Relaxed point defects in Li2MgGeTe4 (Pmn21)

Each is one defect in a periodic cell, named by the atoms that it adds and removes. Nearby atoms may have rearranged, and its site needn't be the most stable one. Unless it was free, the lattice is the bulk crystal's, which may come from another functional.

Ge in place of one Li atom (Ge7Li11Mg6Te24, charge +3), relaxed in r2SCAN:
48
Lattice="0 7.8058 -7.3005 8.7828 0 -7.3005 -8.7828 -7.8058 -7.3005" pbc="T T T"
Te 0.038 -1.514 -19.272
Mg -0.155 1.038 -18.314
Te 4.265 1.467 -15.756
Te -2.16 -2.667 -15.5
Te -0.024 0.928 -15.498
Te 6.731 5.385 -15.513
Te 0.026 -6.607 -15.442
Te 2.091 -2.743 -15.406
Mg -4.414 -1.226 -14.589
Li -2.217 -5.194 -14.465
Ge -0.148 -1.44 -14.497
Li -2.029 2.638 -14.487
Li 2.04 2.576 -14.545
Te 2.291 -5.268 -11.935
Te -0.013 -1.519 -11.941
Te 6.459 2.63 -11.877
Te -4.364 -1.164 -11.814
Te 4.41 -1.077 -11.846
Te -2.235 2.625 -11.783
Te 2.296 2.616 -11.815
Te 4.394 6.719 -11.805
Te -2.353 -5.154 -11.716
Ge -4.479 -6.462 -11.049
Li 2.298 -2.491 -10.96
Mg 0.074 1.115 -10.956
Ge -4.258 1.252 -11.011
Ge 4.395 1.349 -10.972
Li 2.256 5.247 -10.96
Li 6.529 5.233 -10.975
Li -6.498 -2.586 -10.928
Li -2.241 -2.531 -10.854
Te 4.445 1.462 -8.378
Te -4.369 -6.304 -8.284
Te -2.047 -2.612 -8.156
Te 2.101 -2.622 -8.201
Te -0.044 1.111 -8.159
Te 2.117 5.211 -8.196
Mg 4.342 -1.106 -7.351
Li -2.213 2.642 -7.366
Ge -6.611 -5.29 -7.303
Ge 0.037 -1.312 -7.301
Mg -4.211 -1.071 -7.309
Li 2.153 2.52 -7.348
Ge 0.078 6.444 -7.24
Te 0.029 -1.473 -4.711
Te 2.249 2.656 -4.537
Mg -0.038 1.15 -3.871
Li -2.233 -2.497 -3.663

Ge in place of one Mg atom (Ge7Li12Mg5Te24, charge +2), relaxed in r2SCAN:
48
Lattice="0 7.8058 -7.3005 8.7828 0 -7.3005 -8.7828 -7.8058 -7.3005" pbc="T T T"
Te 0.01 -1.303 -19.262
Ge 0.009 1.098 -18.259
Te 0.009 -6.643 -15.598
Te 0.024 1.057 -15.605
Te -4.34 1.413 -15.613
Te 4.368 1.414 -15.609
Te -2.106 -2.668 -15.445
Te 2.141 -2.665 -15.413
Te 6.689 5.262 -15.373
Li -2.117 -5.32 -14.63
Ge 0.009 -1.429 -14.648
Mg -4.381 -1.171 -14.599
Li -2.137 2.596 -14.603
Li 2.174 2.647 -14.612
Te -0.009 -1.272 -12.077
Te 6.492 2.593 -11.865
Te 2.302 2.658 -11.855
Te -2.132 -5.323 -11.782
Te 2.131 -5.325 -11.775
Te -4.401 -1.186 -11.784
Te 4.408 -1.109 -11.775
Te -2.489 2.663 -11.834
Te 4.409 6.638 -11.815
Li 2.173 -2.462 -10.963
Mg -0.042 1.3 -10.997
Ge 4.386 1.342 -10.967
Ge -4.356 -6.6 -10.885
Li -6.525 -2.594 -10.852
Li -2.137 -2.516 -10.929
Ge -4.412 1.207 -10.87
Li 2.239 5.249 -10.867
Li 6.533 5.197 -10.904
Te 4.371 1.523 -8.373
Te -2.087 -2.613 -8.188
Te 2.104 -2.563 -8.219
Te -0.043 1.101 -8.192
Te 2.072 5.21 -8.069
Mg 4.348 -1.063 -7.354
Ge 0 6.589 -7.381
Li -6.654 -5.318 -7.326
Ge 0 -1.333 -7.325
Mg -4.351 -1.169 -7.272
Li 2.098 2.515 -7.323
Li -2.156 2.561 -7.306
Te 0.017 -1.482 -4.733
Te 2.469 2.608 -4.566
Mg 0.06 1.135 -3.844
Li -2.224 -2.502 -3.55

Mg in place of one Li atom (Ge12Li23Mg13Te48, charge +1), relaxed in r2SCAN:
96
Lattice="8.7828 7.8058 -7.3005 -8.7828 7.8058 -7.3005 0 15.6117 7.3005" pbc="T T T"
Te 0.007 14.165 -11.986
Mg -0.07 16.749 -10.966
Li -2.251 13.069 -10.929
Li 2.247 13.051 -10.919
Te -4.325 9.206 -8.357
Te 4.385 9.249 -8.362
Te -4.402 17.053 -8.359
Te 4.381 17.059 -8.373
Te 0.001 8.906 -8.186
Te -2.08 13.001 -8.173
Te 2.09 12.997 -8.167
Te -0.005 16.72 -8.166
Te -2.086 20.801 -8.164
Te 2.087 20.802 -8.168
Te -0.003 24.52 -8.179
Mg -6.623 10.356 -7.308
Li -2.101 10.376 -7.268
Li 2.142 10.352 -7.283
Li 6.588 10.38 -7.262
Ge 0.008 14.286 -7.293
Mg -4.332 14.485 -7.323
Mg 4.372 14.466 -7.337
Li -2.157 18.16 -7.277
Li 2.138 18.163 -7.271
Ge -0.001 22.092 -7.3
Ge 0.007 29.875 -7.274
Te -0.005 6.365 -4.707
Te 0.002 14.165 -4.701
Te 0.004 21.973 -4.704
Te -4.399 6.689 -4.522
Te 4.402 6.708 -4.532
Te -6.504 10.412 -4.499
Te -2.299 10.432 -4.518
Te 2.294 10.424 -4.521
Te 6.466 10.43 -4.512
Te -4.387 14.508 -4.523
Te 4.391 14.51 -4.528
Te -6.484 18.221 -4.516
Te -2.303 18.22 -4.516
Te 2.3 18.222 -4.514
Te 6.479 18.221 -4.518
Te -4.387 22.305 -4.533
Te 4.391 22.312 -4.533
Te -2.302 26.033 -4.513
Te 2.301 26.032 -4.524
Li 2.253 5.276 -3.671
Mg 0.008 8.955 -3.708
Ge -4.355 9.113 -3.657
Ge 4.377 9.136 -3.653
Mg -0.001 16.76 -3.692
Mg 0.014 24.558 -3.702
Ge -4.394 24.738 -3.702
Ge 4.386 24.738 -3.657
Li -2.241 5.26 -3.636
Li -6.532 13.093 -3.62
Li -2.243 13.08 -3.618
Li 2.25 13.07 -3.626
Li 6.527 13.073 -3.62
Ge -4.392 16.941 -3.645
Ge 4.389 16.938 -3.647
Li -6.539 20.867 -3.644
Li -2.234 20.864 -3.636
Li 2.249 20.87 -3.632
Li 6.536 20.871 -3.643
Te -4.398 17.054 -1.052
Te 4.393 17.055 -1.05
Te -0.056 1.115 -0.898
Te -2.104 5.197 -0.874
Te 2.097 5.23 -0.89
Te 0.006 8.898 -0.883
Te -2.089 12.997 -0.861
Te 2.088 12.997 -0.864
Te -0.001 16.713 -0.873
Te -6.695 20.81 -0.877
Te -2.073 20.789 -0.875
Te 2.092 20.795 -0.865
Te 6.701 20.824 -0.871
Mg 4.393 14.457 -0.063
Ge -0.047 6.489 0.024
Li -2.147 10.352 0.018
Li 2.144 10.358 0.025
Ge 0.001 14.284 -0.001
Mg -4.392 14.46 -0.049
Li -2.148 18.145 0.019
Li -6.644 18.151 0.016
Li 2.143 18.15 0.018
Li 6.639 18.159 0.013
Ge 0.009 22.09 -0.005
Mg -4.369 22.201 -0.029
Mg 4.377 22.274 -0.047
Te -0.004 6.359 2.606
Te 0.001 14.167 2.598
Te -2.312 18.234 2.783
Te 2.298 18.235 2.798
Mg -0.016 16.763 3.539
Mg -0.004 8.965 3.612

Li in place of one Mg atom (Ge12Li25Mg11Te48, charge -1), relaxed in r2SCAN:
96
Lattice="8.7828 7.8058 -7.3005 -8.7828 7.8058 -7.3005 0 15.6117 7.3005" pbc="T T T"
Te 0.008 14.19 -11.997
Li 0.007 16.763 -11.022
Li -2.222 13.12 -10.927
Li 2.239 13.101 -10.929
Te -4.406 17.055 -8.356
Te 4.393 17.054 -8.357
Te -4.401 9.25 -8.348
Te 4.393 9.247 -8.349
Te -0.005 8.919 -8.175
Te -2.086 13.001 -8.156
Te 2.083 13.004 -8.156
Te -0.007 16.704 -8.222
Te -2.09 20.799 -8.157
Te 2.083 20.799 -8.159
Te -0.003 24.531 -8.172
Mg -4.379 14.463 -7.355
Mg 4.378 14.462 -7.355
Li -2.154 10.363 -7.269
Li 2.146 10.363 -7.271
Ge -0.002 14.331 -7.299
Li -2.129 18.123 -7.297
Li 2.115 18.122 -7.3
Ge -0.003 22.096 -7.296
Ge 0.001 29.88 -7.252
Li 6.638 10.347 -7.239
Li -6.645 10.35 -7.243
Te 0.003 6.359 -4.7
Te 0.002 14.166 -4.693
Te 0 21.995 -4.693
Te -4.376 6.714 -4.522
Te 4.384 6.716 -4.52
Te -6.469 10.423 -4.501
Te -2.271 10.417 -4.505
Te 2.269 10.416 -4.507
Te 6.465 10.425 -4.498
Te -4.395 14.508 -4.526
Te 4.398 14.508 -4.526
Te -6.482 18.225 -4.511
Te -2.304 18.228 -4.518
Te 2.301 18.225 -4.52
Te 6.48 18.225 -4.51
Te -4.385 22.321 -4.532
Te 4.391 22.312 -4.532
Te 2.306 26.049 -4.506
Te -2.306 26.06 -4.503
Mg -0.002 8.953 -3.685
Ge -4.402 9.165 -3.668
Ge 4.4 9.166 -3.666
Mg -0.002 16.751 -3.72
Mg -0.003 24.594 -3.694
Li -2.246 5.266 -3.624
Li 2.255 5.268 -3.626
Li -6.528 13.043 -3.632
Li 6.532 13.044 -3.631
Li -2.241 13.064 -3.631
Li 2.246 13.063 -3.631
Ge -4.388 16.936 -3.648
Ge 4.385 16.935 -3.649
Li -6.531 20.879 -3.634
Li -2.244 20.876 -3.628
Li 2.246 20.873 -3.63
Li 6.539 20.877 -3.631
Ge 4.388 24.745 -3.645
Ge -4.388 24.754 -3.645
Te -4.395 17.053 -1.048
Te 4.388 17.055 -1.049
Te -0.002 1.091 -0.864
Te -2.09 5.191 -0.859
Te 2.088 5.196 -0.862
Te -0.005 8.909 -0.864
Te -2.088 12.998 -0.859
Te 2.087 13 -0.858
Te -0.002 16.725 -0.891
Te -6.69 20.811 -0.884
Te -2.093 20.813 -0.863
Te 2.093 20.817 -0.864
Te 6.69 20.809 -0.881
Ge -0.002 6.476 0.008
Li -2.157 10.345 0.023
Li 2.144 10.347 0.023
Ge -0.001 14.298 0.002
Mg -4.398 14.458 -0.048
Mg 4.394 14.461 -0.047
Li -6.639 18.177 0.024
Li -2.148 18.162 0.022
Li 2.142 18.165 0.021
Li 6.632 18.177 0.027
Ge 0 22.099 0.004
Mg -4.409 22.268 -0.026
Mg 4.41 22.267 -0.023
Te 0.002 6.365 2.608
Te 0.002 14.18 2.599
Te -2.3 18.224 2.789
Te 2.298 18.228 2.786
Mg -0.002 8.956 3.608
Mg 0.001 16.766 3.636
